Relaxed structures from a DFT study of these cases:
- an O vacancy with added N near the interface of amorphous Al2O3 on amorphous InGaZnO4
- an O vacancy near the interface of amorphous Al2O3 on amorphous InGaZnO4

They can include metastable forms and reference structures, such as a clean host or a free molecule. Learned potentials proposed many of the starting structures, and made any amorphous part.

A periodic cell (Al52Ga20In20NO157Zn20, charge +1), relaxed in r2SCAN:
270
Lattice="11 0 0 0 11 0 0 0 25.6374" pbc="T T T"
O 0.388 9.966 0.184
O 7.626 9.537 0.265
Ga 8.342 3.887 0.397
In 2.654 4.012 0.496
Zn 6.986 0.308 0.625
Zn 3.677 0.599 0.613
O 5.811 7.273 0.601
In 3.717 7.614 0.895
O 1.568 7.766 1.042
In 9.486 9.155 1.041
Ga 5.762 5.396 1.083
O 5.926 3.273 1.177
O 9.041 5.414 1.202
In 0.047 6.225 1.223
O 3.914 5.485 1.26
O 3.443 9.86 1.497
O 3.205 2.247 1.62
O 9.145 2.722 1.612
Zn 0.039 2.97 1.643
O 0.505 1.044 1.749
Zn 1.568 9.664 1.799
O 1.022 4.522 2.177
O 5.881 0.33 2.311
O 8.9 10.649 2.48
Ga 5.851 2.155 2.568
O 9.739 7.635 2.56
O 6.446 5.609 2.873
Zn 8.528 5.912 3.042
O 4.378 7.763 3.007
Ga 10.474 0.347 3.09
Ga 2.917 2.059 3.405
In 4.366 9.92 3.402
Zn 8.897 2.917 3.512
O 0.521 9.778 3.479
O 1.101 6.765 3.665
O 7.214 2.106 3.825
O 4.662 2.722 3.899
Zn 5.061 4.729 3.983
Ga 1.426 4.922 3.968
Ga 10.816 8.063 3.999
O 2.999 0.385 4.1
Zn 2.939 7.184 4.148
In 7.455 10.947 4.118
O 1.723 3.049 4.348
O 9.416 4.56 4.31
In 6.07 7.37 4.281
O 6.088 9.435 4.444
O 10.17 1.502 4.492
O 3.278 5.255 4.558
O 7.979 6.914 4.985
Zn 1.715 10.256 5.032
O 3.027 8.856 5.101
Ga 5.787 2.44 5.501
O 6.23 4.253 5.547
O 8.816 10.072 5.486
Zn 0.151 2.997 5.599
O 10.705 8.158 5.804
O 0.911 4.933 5.884
O 6.68 0.928 5.968
In 8.3 5.006 5.988
O 5.15 6.877 6.148
In 2.855 4.06 6.353
In 9.799 0.571 6.484
O 4.213 2.353 6.599
In 8.69 8.257 6.602
Zn 0.323 6.54 6.733
O 0.852 10.766 6.703
In 3.907 8.323 6.915
O 9.759 2.659 7.024
Zn 2.792 0.96 7.103
O 1.541 2.52 7.111
O 4.176 10.446 7.317
Zn 5.678 5.435 7.4
O 9.432 6.324 7.397
O 1.776 7.69 7.602
In 6.395 10.855 7.693
O 7.447 4.459 7.836
O 7.079 8.844 7.844
Ga 0.811 9.288 7.835
O 4.023 4.538 8.035
O 8.483 0.44 8.168
In 8.107 2.569 8.53
Ga 4.463 2.745 8.548
O 10.139 9.071 8.647
O 6.107 1.887 8.696
In 0.262 3.017 8.697
Zn 8.562 5.547 9.044
O 4.21 8.358 9.033
O 3.339 1.227 9.166
Ga 3.892 10.261 9.214
O 5.938 6.144 9.321
O 1.965 9.8 9.282
O 10.942 1.159 9.598
O 9.506 3.833 9.626
Zn 2.303 7.696 9.569
In 6.304 8.184 9.692
O 5.697 10.425 9.851
O 1.686 3.799 9.975
In 9.371 10.93 10.036
Zn 1.63 0.502 10.11
Ga 10.001 7.92 10.148
O 8.346 7.065 10.269
O 4.568 3.439 10.386
Ga 4.704 5.302 10.359
O 0.547 6.995 10.383
Zn 6.148 1.302 10.639
O 8.101 1.536 10.615
O 3.194 6.436 10.782
Ga 2.916 2.903 11.119
In 1.312 5.333 11.421
O 9.804 9.358 11.368
In 9.307 2.937 11.635
O 2.18 1.336 11.734
O 3.271 9.354 11.734
Zn 7.504 6.207 12.016
Ga 4.191 7.523 12.036
O 5.802 8.531 11.979
O 5.367 5.937 12.08
O 5.183 1.252 12.303
O 10.827 4.193 12.313
O 7.954 4.386 12.301
O 2.784 4.169 12.437
Zn 4.918 10.351 12.393
O 10.171 1.185 12.709
Ga 0.987 1.195 13.104
Ga 2.041 9.018 13.084
O 8.177 7.696 13.182
Ga 9.701 8.78 13.151
Zn 4.275 4.787 13.356
O 0.441 8.026 13.447
O 3.161 7.587 13.587
Ga 5.865 1.969 13.843
Ga 6.617 8.456 13.802
O 7.71 2.143 13.859
O 1.527 10.586 13.919
Al 0.081 4.015 14.042
Al 7.793 3.987 14.019
O 6.197 10.222 14.096
O 5.775 3.817 14.153
O 0.972 2.521 14.326
O 1.135 5.372 14.365
O 9.403 9.819 14.603
In 9.25 0.956 14.703
O 9.478 3.875 14.78
O 7.412 5.508 14.878
Al 0.615 6.954 14.927
O 5.579 7.686 15.133
O 4.018 5.639 15.197
Al 3.699 7.513 15.343
O 5.233 1.336 15.505
Al 5.723 5.2 15.61
O 3.275 9.315 15.634
O 10.043 7.184 15.679
Al 1.865 10.377 15.7
Al 6.187 10.838 15.758
O 2.942 3.303 15.872
Al 2.317 4.988 15.904
O 1.999 6.953 16.036
Al 1.25 2.389 16.138
Al 8.388 6.421 16.117
O 7.858 0.21 16.211
Al 9.615 8.914 16.209
O 2.234 0.948 16.306
O 10.381 1.772 16.306
O 0.359 9.612 16.341
O 7.933 8.17 16.42
Al 4.392 2.587 16.54
O 0.541 4.07 16.494
Al 9.717 3.517 16.652
O 5.576 3.865 16.856
O 7.986 2.872 17.041
Al 6.181 7.876 16.965
O 5.588 9.751 17.032
O 6.532 6.093 17.053
O 8.866 5.103 17.218
O 4.104 7.562 17.249
Al 3.874 9.333 17.429
Al 7.956 1.25 17.625
Al 7.137 4.379 17.64
O 2.467 5.094 17.726
O 2.426 10.21 17.875
Al 2.607 6.8 18.029
Al 0.79 9.492 18.078
O 4.123 1.857 18.168
O 1.317 2.298 18.189
Al 2.548 0.994 18.302
O 9.977 8.937 18.347
O 6.492 0.758 18.432
Al 1.023 4.219 18.408
O 1.268 7.869 18.533
O 10.138 3.386 18.556
O 9.147 0.877 18.841
O 6.332 8.163 18.791
O 0.027 5.631 18.858
Al 10.714 1.766 18.975
Al 10.602 7.305 19.148
Al 6.104 10.067 19.138
Al 9.317 4.929 19.189
O 0.311 10.852 19.168
O 8.885 6.722 19.287
O 4.303 9.295 19.269
O 7.408 4.522 19.377
Al 5.31 1.572 19.47
Al 9.519 10.285 19.56
O 3.438 6.597 19.662
Al 7.4 7.269 19.858
O 2.72 0.674 20.113
Al 4.764 7.679 20.079
N 7.738 9.925 20.097
O 1.817 4.174 20.235
O 5.267 0.131 20.465
O 6.009 6.42 20.541
O 6.07 2.722 20.587
O 0.315 1.834 20.665
Al 1.113 0.145 20.778
Al 6.202 4.639 20.794
Al 2.93 5.419 20.848
O 9.722 4.692 20.944
O 10.841 7.447 20.921
Al 3.71 10.203 20.866
O 7.624 8.624 21.005
O 1.956 9.485 20.959
O 9.913 10.452 21.378
Al 1.304 3.009 21.457
O 4.349 4.539 21.535
O 4.317 8.495 21.64
Al 0.015 5.739 21.696
Al 1.281 8.09 21.724
O 1.821 6.364 21.91
Al 6.818 1.89 21.983
Al 8.198 10.003 21.973
O 7.211 4.863 22.342
O 8.448 2.471 22.397
O 2.684 2.466 22.51
Al 8.924 4.325 22.475
O 1.054 0.278 22.579
O 0.501 4.064 22.627
O 6.996 0.201 22.68
O 3.926 10.936 22.698
Al 4.144 3.407 22.902
O 9.836 6.008 23.064
Al 10.614 10.296 23.081
O 5.677 2.519 23.158
Al 2.539 0.832 23.26
O 0.595 8.716 23.276
Al 4.309 8.02 23.357
O 9.072 9.262 23.366
O 5.035 6.474 23.579
Al 5.439 10.87 23.603
Al 6.594 5.816 23.717
Al 9.368 7.535 23.815
Al 8.93 1.95 24.034
O 5.535 9.173 24.093
O 7.661 7.168 24.181
O 10.139 0.7 24.303
O 9.434 3.713 24.33
Al 0.23 4.073 24.349
O 2.932 8.178 24.509
O 4.105 3.527 24.674
O 2.248 0.629 24.945
Al 5.779 2.721 25.024
Al 1.147 8.394 24.973
O 5.31 0.836 25.131
O 6.753 4.681 25.125
Al 6.674 8.299 25.128
O 7.58 2.025 25.175
O 1.105 5.294 25.219
O 10.332 7.668 25.318
O 0.724 2.706 25.37
Al 0.583 0.845 25.544

A periodic cell (Al52Ga20In20NO157Zn20, charge +4, net moment 1 μB), relaxed in r2SCAN:
270
Lattice="11 0 0 0 11 0 0 0 25.6374" pbc="T T T"
O 0.388 9.96 0.153
Ga 8.24 3.861 0.307
O 7.636 9.536 0.262
In 2.67 4.044 0.522
O 5.818 7.274 0.593
Zn 6.954 0.26 0.708
Zn 3.67 0.629 0.663
In 3.745 7.655 0.917
O 1.612 7.799 1.04
In 9.5 9.162 1.044
Ga 5.754 5.416 1.115
O 5.965 3.297 1.18
O 9.077 5.287 1.273
O 3.917 5.515 1.277
In 0.153 6.252 1.314
O 3.448 9.879 1.509
O 3.185 2.274 1.643
O 0.424 1.034 1.73
Zn 0.154 2.953 1.676
O 9.215 3.045 1.691
Zn 1.574 9.688 1.798
O 1.067 4.528 2.199
O 5.829 0.359 2.324
O 8.869 10.685 2.439
O 9.728 7.604 2.546
Ga 5.868 2.184 2.588
O 6.464 5.63 2.88
O 4.394 7.779 3.016
Ga 10.446 0.326 3.117
Zn 8.511 5.945 3.126
Ga 2.938 2.089 3.444
In 4.346 9.936 3.436
O 0.497 9.768 3.455
Zn 8.933 2.944 3.641
O 1.093 6.763 3.609
O 7.278 2.09 3.764
O 4.685 2.746 3.916
Zn 5.072 4.767 4.019
Ga 1.44 4.927 4.005
Ga 10.806 8.052 3.999
O 2.974 0.403 4.103
Zn 2.941 7.188 4.139
In 7.444 10.967 4.141
O 1.703 3.057 4.346
O 9.444 4.618 4.338
In 6.072 7.405 4.312
O 10.178 1.518 4.486
O 6.075 9.467 4.471
O 3.281 5.27 4.585
O 7.982 6.94 4.996
Zn 1.693 10.263 5.027
O 3.01 8.866 5.078
O 6.257 4.271 5.543
O 8.839 10.098 5.463
Ga 5.754 2.479 5.552
Zn 0.19 2.993 5.634
O 10.706 8.16 5.791
O 0.923 4.964 5.903
O 6.667 0.972 5.958
In 8.322 5.035 6.023
O 5.128 6.883 6.148
In 2.85 4.134 6.431
In 9.795 0.591 6.499
O 4.191 2.415 6.627
In 8.706 8.296 6.621
O 0.847 10.795 6.69
Zn 0.317 6.561 6.762
In 3.891 8.344 6.905
O 9.749 2.684 7.01
Zn 2.777 0.985 7.103
O 1.545 2.554 7.124
O 4.162 10.47 7.301
Zn 5.693 5.471 7.407
O 9.431 6.349 7.417
O 1.778 7.717 7.581
In 6.373 10.875 7.678
O 7.436 4.472 7.841
O 7.061 8.869 7.818
Ga 0.81 9.313 7.819
O 4.044 4.579 8.11
O 8.46 0.459 8.159
In 8.087 2.581 8.525
Ga 4.448 2.749 8.583
O 10.115 9.081 8.577
O 6.091 1.894 8.689
In 0.236 3.026 8.696
O 4.199 8.375 9.02
Zn 8.541 5.559 9.05
O 3.322 1.232 9.162
Ga 3.877 10.277 9.201
O 5.947 6.166 9.32
O 1.95 9.812 9.272
O 10.922 1.157 9.566
O 9.485 3.848 9.621
Zn 2.286 7.724 9.554
In 6.29 8.21 9.668
O 1.682 3.799 9.945
O 5.68 10.433 9.852
In 9.344 10.952 10.03
Zn 1.608 0.511 10.099
Ga 9.981 7.925 10.071
O 8.323 7.089 10.248
Ga 4.652 5.307 10.273
O 0.521 7.002 10.321
O 4.551 3.436 10.415
Zn 6.133 1.304 10.63
O 8.083 1.558 10.616
O 3.163 6.439 10.75
Ga 2.885 2.904 11.118
O 9.79 9.35 11.307
In 1.283 5.345 11.354
In 9.288 2.968 11.614
O 2.178 1.322 11.728
O 3.252 9.343 11.727
Zn 7.446 6.202 11.931
O 5.333 5.933 12.036
Ga 4.168 7.518 12.004
O 5.786 8.524 11.975
O 5.186 1.239 12.305
O 10.819 4.207 12.285
O 7.962 4.421 12.345
O 2.706 4.167 12.433
Zn 4.906 10.341 12.364
O 10.168 1.219 12.687
Ga 0.984 1.182 13.09
Ga 9.684 8.722 13.054
Ga 2.025 9.008 13.074
O 8.164 7.633 13.182
Zn 4.23 4.793 13.27
O 0.428 7.994 13.421
O 3.149 7.572 13.574
Ga 5.863 1.99 13.813
Ga 6.604 8.423 13.766
O 7.703 2.168 13.902
O 1.476 10.564 13.923
Al 0.099 3.994 13.994
Al 7.832 3.997 14.045
O 5.735 3.841 14.114
O 6.18 10.174 14.106
O 0.972 2.5 14.33
O 1.131 5.336 14.4
O 9.398 9.828 14.461
In 9.271 0.963 14.653
O 9.512 3.877 14.789
Al 0.617 6.928 14.904
O 7.387 5.436 15.05
O 5.584 7.604 15.13
O 3.976 5.615 15.174
Al 3.663 7.473 15.323
O 5.29 1.356 15.5
Al 5.657 5.128 15.502
O 3.202 9.276 15.626
O 10.047 7.2 15.659
Al 1.8 10.365 15.702
Al 6.217 10.847 15.728
O 2.961 3.282 15.889
Al 2.301 4.96 15.912
O 1.978 6.937 16.046
Al 9.565 8.96 16.027
Al 1.277 2.367 16.131
Al 8.458 6.421 16.144
O 7.918 0.122 16.197
O 2.263 0.925 16.294
O 10.386 1.733 16.309
O 7.931 8.18 16.357
O 0.249 9.661 16.384
Al 4.426 2.582 16.526
O 0.571 4.032 16.541
Al 9.77 3.478 16.646
O 5.598 3.909 16.826
Al 6.164 7.912 16.881
O 8.024 2.798 17.049
O 5.532 9.766 16.998
O 8.91 5.053 17.214
O 4.107 7.535 17.23
O 6.658 6.173 17.321
Al 3.791 9.294 17.378
Al 7.197 4.29 17.549
Al 8.052 1.167 17.607
O 2.493 5.08 17.734
O 2.372 10.198 17.871
Al 2.569 6.793 18.022
O 4.206 1.816 18.143
Al 0.731 9.486 18.113
O 1.349 2.259 18.215
Al 2.603 0.981 18.259
O 6.567 0.676 18.402
Al 1.06 4.207 18.424
O 1.23 7.864 18.517
O 10.159 3.357 18.585
O 9.968 8.964 18.557
O 6.403 8.209 18.74
O 9.175 0.846 18.91
O 0.058 5.633 18.887
Al 5.976 10.01 18.92
Al 10.761 1.759 19.028
Al 7.148 6.577 19.091
Al 9.399 4.92 19.193
Al 10.56 7.311 19.191
O 4.274 9.257 19.213
O 7.36 4.612 19.314
O 8.85 6.697 19.271
O 0.353 10.845 19.282
Al 5.381 1.51 19.457
O 3.374 6.638 19.676
Al 9.622 10.318 19.675
O 2.864 0.66 20.087
Al 4.748 7.672 20.071
N 7.725 9.615 20.089
O 1.827 4.171 20.247
O 5.395 0.013 20.407
O 5.919 6.348 20.353
O 6.109 2.694 20.569
O 0.39 1.819 20.705
Al 1.289 0.176 20.778
Al 6.128 4.619 20.814
Al 2.924 5.429 20.848
Al 3.789 10.169 20.867
O 9.736 4.681 20.95
O 10.838 7.45 20.957
O 2.026 9.478 20.983
O 7.488 8.867 21.093
Al 1.317 3.037 21.493
O 4.339 4.521 21.541
O 9.681 10.499 21.492
O 4.395 8.51 21.625
Al 0.027 5.739 21.715
Al 1.304 8.084 21.725
O 1.832 6.362 21.931
Al 6.837 1.943 22.018
O 7.19 4.871 22.31
Al 8.176 10.016 22.333
O 8.463 2.493 22.411
O 2.685 2.453 22.528
Al 8.917 4.353 22.471
O 1.075 0.237 22.565
O 6.979 0.247 22.732
O 0.518 4.084 22.656
O 3.956 10.96 22.682
Al 4.127 3.414 22.93
O 9.835 5.983 23.079
Al 10.655 10.289 23.122
O 5.677 2.546 23.174
Al 2.548 0.822 23.277
Al 4.329 8.034 23.348
O 0.602 8.699 23.281
O 5.038 6.482 23.527
O 9.125 9.217 23.529
Al 6.588 5.827 23.692
Al 5.418 10.891 23.651
Al 9.402 7.468 23.893
Al 8.967 1.978 24.038
O 5.584 9.183 24.07
O 7.672 7.156 24.193
O 10.144 0.701 24.283
O 9.428 3.741 24.337
Al 0.231 4.096 24.377
O 2.963 8.209 24.497
O 4.097 3.527 24.697
O 2.256 0.628 24.957
Al 5.753 2.724 25.044
Al 1.183 8.392 24.975
O 6.729 4.708 25.105
Al 6.687 8.294 25.139
O 5.323 0.857 25.162
O 7.628 2.058 25.217
O 1.115 5.302 25.256
O 0.697 2.699 25.368
O 10.356 7.61 25.382
Al 0.582 0.845 25.541

A periodic cell (Al52Ga20In20NO157Zn20, charge +2, net moment 1 μB), relaxed in r2SCAN:
270
Lattice="11 0 0 0 11 0 0 0 25.6374" pbc="T T T"
O 0.402 9.959 0.205
O 7.645 9.524 0.258
Ga 8.367 3.908 0.412
In 2.674 4.003 0.507
Zn 3.686 0.589 0.628
O 5.818 7.251 0.597
Zn 7.017 0.299 0.655
In 3.735 7.603 0.915
Ga 5.772 5.373 1.101
O 1.6 7.768 1.057
In 9.502 9.15 1.062
O 5.932 3.261 1.18
O 9.065 5.433 1.204
O 3.928 5.473 1.274
In 0.088 6.226 1.27
O 3.46 9.85 1.502
O 3.211 2.236 1.619
O 9.158 2.727 1.607
Zn 0.055 2.962 1.657
O 0.517 1.04 1.762
Zn 1.588 9.661 1.825
O 1.043 4.506 2.189
O 5.888 0.325 2.312
O 8.898 10.662 2.464
Ga 5.859 2.149 2.576
O 9.746 7.64 2.576
O 6.46 5.6 2.878
O 4.392 7.753 3.015
Ga 10.473 0.344 3.095
Zn 8.539 5.918 3.05
Ga 2.924 2.058 3.409
In 4.376 9.913 3.412
Zn 8.902 2.92 3.512
O 0.52 9.778 3.483
O 1.098 6.758 3.65
O 7.225 2.103 3.823
O 4.667 2.722 3.9
Zn 5.063 4.731 3.99
Ga 1.434 4.915 3.979
Ga 10.823 8.064 4.015
O 3.007 0.381 4.091
Zn 2.942 7.179 4.148
In 7.458 10.948 4.123
O 9.425 4.562 4.308
In 6.082 7.367 4.293
O 1.732 3.042 4.356
O 10.171 1.506 4.487
O 6.097 9.431 4.45
O 3.281 5.256 4.566
O 7.991 6.915 4.989
Zn 1.725 10.264 5.028
O 3.028 8.854 5.092
Ga 5.781 2.442 5.507
O 6.232 4.253 5.547
O 8.831 10.068 5.471
Zn 0.154 2.995 5.597
O 10.721 8.16 5.818
O 0.912 4.931 5.885
O 6.671 0.926 5.962
In 8.306 5.004 5.987
O 5.151 6.875 6.15
In 2.853 4.064 6.365
In 9.8 0.573 6.474
O 4.207 2.358 6.604
In 8.698 8.264 6.61
Zn 0.322 6.53 6.743
O 0.855 10.775 6.691
In 3.904 8.32 6.911
O 9.754 2.66 7.015
Zn 2.782 0.962 7.102
O 1.538 2.521 7.109
O 4.167 10.446 7.31
Zn 5.678 5.432 7.396
O 9.434 6.322 7.401
O 1.785 7.684 7.588
In 6.38 10.856 7.686
O 7.442 4.459 7.83
O 7.074 8.85 7.836
Ga 0.808 9.279 7.798
O 4.022 4.543 8.05
O 8.472 0.442 8.147
In 8.097 2.568 8.514
Ga 4.455 2.742 8.552
O 10.126 9.062 8.593
O 6.099 1.885 8.688
In 0.254 3.011 8.688
Zn 8.55 5.543 9.039
O 4.202 8.36 9.032
O 3.328 1.224 9.17
Ga 3.879 10.262 9.204
O 5.934 6.144 9.318
O 1.949 9.796 9.263
O 10.932 1.16 9.602
O 9.499 3.833 9.612
Zn 2.288 7.702 9.556
In 6.292 8.185 9.677
O 5.683 10.426 9.852
O 1.683 3.781 9.965
In 9.355 10.931 10.005
Zn 1.617 0.489 10.11
Ga 9.99 7.908 10.087
Ga 4.683 5.3 10.335
O 0.53 6.982 10.343
O 8.332 7.067 10.253
O 4.562 3.435 10.39
Zn 6.141 1.306 10.629
O 8.093 1.535 10.604
O 3.174 6.436 10.769
Ga 2.909 2.888 11.117
O 9.805 9.35 11.307
In 1.302 5.326 11.385
In 9.301 2.944 11.606
O 2.177 1.318 11.739
O 3.239 9.364 11.734
Zn 7.475 6.201 11.987
Ga 4.163 7.525 12.02
O 5.767 8.544 11.974
O 5.345 5.944 12.066
O 5.172 1.26 12.295
O 10.812 4.205 12.294
O 7.944 4.386 12.291
O 2.762 4.161 12.43
Zn 4.891 10.364 12.361
O 10.165 1.212 12.701
Ga 0.979 1.194 13.104
Ga 9.683 8.758 13.065
Ga 2.02 9.03 13.088
O 8.148 7.696 13.155
Zn 4.258 4.79 13.333
O 0.422 8.02 13.421
O 3.137 7.589 13.578
Ga 5.854 1.975 13.831
Ga 6.588 8.471 13.765
O 7.697 2.157 13.87
O 1.463 10.576 13.946
Al 0.071 4.013 14.014
Al 7.794 3.995 14.008
O 6.19 10.233 14.099
O 5.754 3.823 14.15
O 0.954 2.522 14.33
O 1.131 5.356 14.363
O 9.381 9.844 14.486
In 9.255 0.987 14.677
O 9.476 3.893 14.781
O 7.402 5.509 14.873
Al 0.6 6.938 14.893
O 5.557 7.715 15.12
O 4.007 5.641 15.19
Al 3.67 7.505 15.324
O 5.24 1.343 15.502
Al 5.711 5.176 15.591
O 10.01 7.197 15.609
O 3.204 9.308 15.635
Al 1.784 10.37 15.732
Al 6.2 10.855 15.753
O 2.936 3.299 15.878
Al 2.305 4.986 15.899
O 1.968 6.953 16.027
Al 9.556 8.937 16.028
Al 1.238 2.402 16.138
Al 8.38 6.424 16.102
O 7.891 0.189 16.206
O 2.2 0.946 16.307
O 10.361 1.786 16.315
O 7.927 8.187 16.421
O 0.234 9.639 16.406
Al 4.4 2.592 16.532
O 0.536 4.082 16.511
Al 9.718 3.545 16.654
O 5.578 3.868 16.86
Al 6.143 7.854 16.922
O 6.524 6.095 17.033
O 5.551 9.767 17.039
O 7.996 2.895 17.052
O 8.866 5.138 17.24
O 4.086 7.558 17.226
Al 3.803 9.319 17.397
Al 7.999 1.262 17.606
Al 7.135 4.394 17.642
O 2.463 5.098 17.723
O 2.363 10.21 17.864
Al 2.587 6.801 18.024
O 4.141 1.839 18.149
Al 0.726 9.495 18.14
O 1.326 2.315 18.202
Al 2.554 1.003 18.265
O 6.508 0.768 18.369
Al 1.019 4.244 18.415
O 1.265 7.875 18.548
O 10.145 3.413 18.573
O 9.992 8.96 18.626
O 6.303 8.126 18.759
O 9.158 0.924 18.873
O 0.025 5.658 18.887
Al 6.016 10.051 18.949
Al 10.737 1.807 19.003
Al 9.33 4.945 19.224
Al 10.612 7.327 19.245
O 4.261 9.273 19.23
O 0.329 10.907 19.232
O 7.385 4.571 19.387
O 8.891 6.731 19.403
Al 5.34 1.554 19.45
O 3.443 6.585 19.652
Al 9.566 10.385 19.654
Al 7.355 7.229 19.828
N 7.703 9.852 19.894
O 2.811 0.681 20.087
Al 4.743 7.681 20.07
O 1.823 4.199 20.251
O 5.346 0.058 20.396
O 6.099 2.692 20.584
O 6 6.45 20.599
O 0.363 1.856 20.686
Al 1.23 0.196 20.767
Al 6.196 4.639 20.814
Al 2.953 5.423 20.859
O 7.564 8.825 20.884
Al 3.754 10.187 20.857
O 9.752 4.677 20.976
O 10.874 7.436 21.009
O 1.982 9.499 20.957
Al 1.329 3.039 21.48
O 4.373 4.519 21.529
O 9.734 10.506 21.466
O 4.33 8.498 21.633
Al 0.053 5.727 21.747
Al 1.332 8.1 21.762
O 1.879 6.375 21.944
Al 6.85 1.896 21.996
Al 8.19 9.932 22.175
O 7.221 4.846 22.35
O 8.473 2.456 22.422
O 2.705 2.454 22.509
Al 8.938 4.312 22.496
O 6.986 0.168 22.65
O 1.059 0.279 22.553
O 0.549 4.082 22.661
O 3.947 10.945 22.669
Al 4.164 3.393 22.91
O 9.853 5.968 23.107
Al 10.641 10.301 23.106
O 5.694 2.496 23.161
Al 2.548 0.822 23.261
O 0.645 8.754 23.298
Al 4.324 8.001 23.356
O 9.114 9.18 23.439
O 5.043 6.452 23.561
Al 5.432 10.865 23.616
Al 6.595 5.79 23.732
Al 9.386 7.457 23.898
Al 8.957 1.946 24.065
O 5.575 9.156 24.062
O 7.662 7.145 24.19
O 10.154 0.676 24.312
O 9.453 3.7 24.348
Al 0.249 4.073 24.38
O 2.961 8.177 24.514
O 4.127 3.517 24.677
O 2.258 0.602 24.939
Al 5.797 2.699 25.036
Al 1.178 8.402 24.996
O 5.314 0.819 25.134
O 6.775 4.661 25.133
Al 6.682 8.285 25.143
O 7.589 1.986 25.176
O 1.127 5.287 25.248
O 0.738 2.688 25.375
O 10.376 7.649 25.352
Al 0.603 0.833 25.567
